Relaxed surfaces of GdNi2Ga (Pmma)

Miller indices refer to the conventional cell with roughly a = 5.0 Å, b = 4.0 Å, c = 6.6 Å. A slab's termination, or an adsorbate's site, needn't be the most stable one. Unless it was free, the lattice is the bulk crystal's, which may come from another functional.

A (001) slab (8 Ga, 8 Gd and 16 Ni atoms), relaxed in RPBE:
32
Lattice="5.1274 0 0 0 8.0489 0 0 0 26.5272" pbc="T T F"
Ga 3.846 2.012 7.736
Ga 3.846 6.037 7.736
Gd 1.282 0 7.979
Gd 1.282 4.024 7.979
Ni 3.846 0 9.15
Ni 3.846 4.024 9.15
Ni 0.037 2.012 9.87
Ni 2.526 2.012 9.87
Ni 0.037 6.037 9.87
Ni 2.526 6.037 9.87
Ni 1.282 0 10.771
Ni 1.282 4.024 10.771
Gd 3.846 0 11.888
Gd 3.846 4.024 11.888
Ga 1.282 2.012 12.176
Ga 1.282 6.037 12.176
Ga 3.846 2.012 14.352
Ga 3.846 6.037 14.352
Gd 1.282 0 14.64
Gd 1.282 4.024 14.64
Ni 3.846 0 15.757
Ni 3.846 4.024 15.757
Ni 2.601 2.012 16.657
Ni 5.09 2.012 16.657
Ni 2.601 6.037 16.657
Ni 5.09 6.037 16.657
Ni 1.282 0 17.377
Ni 1.282 4.024 17.377
Gd 3.846 0 18.548
Gd 3.846 4.024 18.548
Ga 1.282 2.012 18.792
Ga 1.282 6.037 18.792

A (001) slab with H added as an adsorbate (8 Ga, 8 Gd, 1 H and 16 Ni atoms), relaxed in RPBE with the first 20 atoms held:
33
Lattice="5.1274 0 0 0 8.0489 0 0 0 26.5272" pbc="T T F"
Ga 3.846 2.012 6.486
Ga 3.846 6.037 6.486
Gd 1.282 0 6.729
Gd 1.282 4.024 6.729
Ni 3.846 0 7.9
Ni 3.846 4.024 7.9
Ni 0.037 2.012 8.62
Ni 2.526 2.012 8.62
Ni 0.037 6.037 8.62
Ni 2.526 6.037 8.62
Ni 1.282 0 9.521
Ni 1.282 4.024 9.521
Gd 3.846 0 10.638
Gd 3.846 4.024 10.638
Ga 1.282 2.012 10.926
Ga 1.282 6.037 10.926
Ga 3.846 2.012 13.102
Ga 3.846 6.037 13.102
Gd 1.282 0 13.39
Gd 1.282 4.024 13.39
Ni 3.845 4.029 14.52
Ni 3.844 8.044 14.52
Ni 5.122 2.012 15.342
Ni 2.587 2.012 15.357
Ni 2.609 6.036 15.392
Ni 5.102 6.037 15.413
Ni 1.31 0.004 16.143
Ni 1.307 4.019 16.143
Gd 3.893 0.089 17.342
Gd 3.891 3.934 17.341
Ga 1.319 6.036 17.528
Ga 1.324 2.012 17.566
H 4.785 2.012 18.423

A (001) slab with H added as an adsorbate (8 Ga, 8 Gd, 1 H and 16 Ni atoms), relaxed in RPBE with the first 20 atoms held:
33
Lattice="5.1274 0 0 0 8.0489 0 0 0 26.5272" pbc="T T F"
Ga 3.846 2.012 6.486
Ga 3.846 6.037 6.486
Gd 1.282 0 6.729
Gd 1.282 4.024 6.729
Ni 3.846 0 7.9
Ni 3.846 4.024 7.9
Ni 0.037 2.012 8.62
Ni 2.526 2.012 8.62
Ni 0.037 6.037 8.62
Ni 2.526 6.037 8.62
Ni 1.282 0 9.521
Ni 1.282 4.024 9.521
Gd 3.846 0 10.638
Gd 3.846 4.024 10.638
Ga 1.282 2.012 10.926
Ga 1.282 6.037 10.926
Ga 3.846 2.012 13.102
Ga 3.846 6.037 13.102
Gd 1.282 0 13.39
Gd 1.282 4.024 13.39
Ni 3.846 0.006 14.528
Ni 3.846 4.019 14.529
Ni 2.6 2.012 15.407
Ni 5.091 2.012 15.407
Ni 2.594 6.037 15.353
Ni 5.097 6.037 15.353
Ni 1.282 4.026 16.151
Ni 1.282 8.047 16.151
Gd 3.846 4.112 17.381
Gd 3.846 7.963 17.381
Ga 1.282 2.012 17.532
Ga 1.282 6.037 17.481
H 3.846 6.037 18.535

A (001) slab with CO added as an adsorbate (1 C, 8 Ga, 8 Gd, 16 Ni and 1 O atoms, net moment 0.2 μB), relaxed in RPBE with the first 20 atoms held:
34
Lattice="5.1274 0 0 0 8.0489 0 0 0 26.5272" pbc="T T F"
Ga 3.846 2.012 6.486
Ga 3.846 6.037 6.486
Gd 1.282 0 6.729
Gd 1.282 4.024 6.729
Ni 3.846 0 7.9
Ni 3.846 4.024 7.9
Ni 0.037 2.012 8.62
Ni 2.526 2.012 8.62
Ni 0.037 6.037 8.62
Ni 2.526 6.037 8.62
Ni 1.282 0 9.521
Ni 1.282 4.024 9.521
Gd 3.846 0 10.638
Gd 3.846 4.024 10.638
Ga 1.282 2.012 10.926
Ga 1.282 6.037 10.926
Ga 3.846 2.012 13.102
Ga 3.846 6.037 13.102
Gd 1.282 0 13.39
Gd 1.282 4.024 13.39
Ni 3.845 8.041 14.526
Ni 3.846 4.03 14.552
Ni 2.595 2.007 15.354
Ni 5.095 2.006 15.353
Ni 2.602 6.04 15.403
Ni 5.087 6.041 15.402
Ni 1.279 4.037 16.092
Ni 1.281 8.043 16.137
Gd 3.844 0.018 17.39
Ga 1.28 2.037 17.462
Gd 3.844 3.89 17.454
Ga 1.28 6.019 17.513
C 3.844 2.104 19.162
O 3.845 1.126 19.854
